Relaxed surfaces of Ba2OFN3 (C2/c)

Miller indices refer to the conventional cell with roughly a = 13.2 Å, b = 6.1 Å, c = 6.1 Å, beta = 90.5°. A slab's termination, or an adsorbate's site, needn't be the most stable one. Unless it was free, the lattice is the bulk crystal's, which may come from another functional.

A (100) slab (8 Ba, 4 F, 12 N and 4 O atoms), relaxed in r2SCAN+rVV10:
28
Lattice="6.2606 0 0 0 6.251 0 0 0 29.2189" pbc="T T F"
N 0.662 0.769 8.126
N 1.503 6.205 8.267
N 2.34 5.393 8.42
Ba 1.459 2.951 9.976
Ba 4.84 6.093 9.976
F 3.144 1.411 11.246
O 0.007 4.503 11.203
O 6.259 1.392 11.312
F 3.168 4.492 11.334
Ba 1.444 6.068 12.536
Ba 4.859 2.955 12.586
N 3.875 0.606 14.545
N 1.588 2.895 14.636
N 2.432 3.716 14.596
N 5.562 5.214 14.623
N 4.718 6.036 14.583
N 0.744 2.074 14.674
Ba 1.729 5.976 16.632
Ba 4.574 2.863 16.683
O 3.129 1.288 17.907
F 0.038 4.439 17.885
F 0.014 1.268 17.973
O 3.138 4.427 18.016
Ba 1.709 2.837 19.243
Ba 4.59 5.98 19.242
N 5.47 3.538 20.798
N 4.633 2.725 20.952
N 3.793 1.911 21.093

A (31-1) slab (16 Ba, 8 F, 24 N and 8 O atoms), relaxed in r2SCAN+rVV10:
56
Lattice="8.847 0 0 2.1386 9.3607 0 0 0 26.9875" pbc="T T F"
F 9.97 5.471 7.982
O 5.432 5.465 8.09
N 5.514 0.648 8.17
Ba 5.605 7.858 8.6
Ba 3.396 4.547 8.843
Ba 7.584 4.615 8.846
Ba 9.763 8.023 8.757
N 5.498 1.544 8.922
N 1.094 1.647 8.885
N 8.762 1.641 8.877
N 2.272 1.652 8.893
F 3.252 7.083 9.537
O 7.694 6.972 9.561
N 5.483 2.45 9.685
N 1.09 3.913 11.075
F 5.471 8.545 11.117
O 9.861 8.56 11.14
Ba 7.824 1.624 11.735
N 4.299 4.737 11.8
N 5.477 4.687 11.848
Ba 3.224 1.746 11.864
N 6.65 4.635 11.901
N 9.919 4.701 11.948
Ba 7.761 7.565 11.985
Ba 3.147 7.73 12.117
F 5.515 0.747 12.717
O 1.107 0.753 12.705
N 9.903 5.492 12.823
N 5.5 6.974 14.164
O 3.31 2.352 14.283
F 7.749 2.359 14.27
Ba 3.408 4.736 14.87
Ba 7.641 4.901 15.002
N 5.483 7.765 15.039
Ba 1.192 1.359 15.124
N 8.752 7.831 15.086
N 9.926 7.78 15.139
N 2.257 7.729 15.188
Ba 5.44 1.482 15.253
O 5.542 3.907 15.847
F 1.084 3.922 15.871
N 5.465 8.553 15.912
N 7.781 0.656 17.303
O 7.709 5.495 17.427
F 3.303 5.383 17.45
N 2.145 1.454 18.095
N 3.322 1.459 18.103
N 4.501 1.465 18.111
N 7.766 1.562 18.066
Ba 3.16 7.919 18.145
Ba 7.818 7.851 18.142
Ba 5.639 4.443 18.23
Ba 9.798 4.609 18.387
N 7.75 2.458 18.817
O 9.97 7.001 18.897
F 5.433 6.995 19.005

A (311) slab (16 Ba, 8 F, 24 N and 8 O atoms), relaxed in r2SCAN+rVV10:
56
Lattice="8.847 0 0 -2.2646 9.4497 0 0 0 26.7589" pbc="T T F"
F 5.489 8.676 7.933
O 0.906 8.754 8.024
N 7.658 4.235 8.275
Ba 0.983 6.342 8.516
Ba 5.377 6.14 8.687
Ba 5.363 0.042 8.784
Ba 1.134 0.248 8.78
N 2.045 3.145 8.838
N 3.223 3.151 8.81
N 4.401 3.159 8.782
N 7.638 3.246 8.898
O 3.173 7.075 9.391
N 7.619 2.248 9.537
F -1.235 7.238 9.581
N 3.215 0.896 11.02
F 0.943 5.608 11.045
O 5.404 5.613 11.055
Ba 5.488 3.159 11.621
N 8.813 0.057 11.722
Ba 0.862 3.048 11.739
N 3.218 0.038 11.824
N 6.458 0.053 11.78
N 7.635 0.055 11.75
Ba 3.262 6.564 11.854
Ba -1.341 6.419 12.087
F 3.185 4.039 12.593
O 7.591 4.006 12.615
N 0.957 8.626 12.63
O 0.977 2.437 14.144
N 5.346 7.267 14.129
F 5.383 2.404 14.166
Ba 1.062 0.025 14.672
N 5.349 6.405 14.934
Ba 3.041 9.329 14.905
Ba 7.706 3.395 15.02
N -0.245 6.386 15.037
N 0.933 6.389 15.009
N 2.11 6.39 14.979
Ba 3.08 3.284 15.138
O 3.164 0.83 15.704
F 7.625 0.836 15.714
N 5.352 5.547 15.739
N 0.949 4.195 17.222
F -1.309 8.655 17.178
O 3.13 8.818 17.368
N 0.93 3.198 17.86
N 5.345 3.293 17.949
N 6.523 3.299 17.92
N 4.167 3.285 17.977
Ba -1.413 6.195 17.978
Ba 3.205 6.401 17.975
Ba 3.191 0.303 18.071
Ba 7.585 0.101 18.243
N 0.91 2.208 18.484
O 5.397 7.139 18.735
F 0.815 7.218 18.825

A (100) slab (12 Ba, 6 F, 18 N and 6 O atoms), relaxed in r2SCAN+rVV10 with the first 20 atoms held:
42
Lattice="6.2606 0 0 0 6.251 0 0 0 35.8844" pbc="T T F"
N 3.853 0.599 14.566
N 1.565 2.903 14.609
N 2.407 3.725 14.566
N 4.695 6.028 14.609
N 0.723 2.08 14.653
N 5.538 5.206 14.653
Ba 4.56 2.857 16.652
Ba 1.701 5.983 16.652
O 3.119 1.295 17.942
F 6.249 1.295 17.942
F 0.011 4.421 17.942
O 3.142 4.421 17.942
Ba 1.701 2.859 19.232
Ba 4.56 5.984 19.232
N 0.723 0.51 21.231
N 5.538 3.636 21.231
N 3.853 1.991 21.319
N 4.695 2.813 21.275
N 2.407 5.117 21.319
N 1.565 5.939 21.275
N 0.661 0.769 8.126
N 1.502 6.205 8.267
N 2.339 5.393 8.42
Ba 1.458 2.951 9.976
Ba 4.838 6.093 9.976
F 3.143 1.411 11.246
O 0.006 4.503 11.203
O 6.258 1.392 11.312
F 3.167 4.492 11.334
Ba 1.442 6.068 12.536
Ba 4.858 2.955 12.586
Ba 1.442 2.774 23.349
Ba 4.858 5.886 23.298
F 3.143 1.179 24.639
O 6.258 1.198 24.572
F 3.167 4.35 24.55
O 0.006 4.338 24.682
Ba 4.838 2.748 25.908
Ba 1.458 5.891 25.908
N 2.339 3.449 27.464
N 1.502 2.636 27.617
N 0.661 1.822 27.759
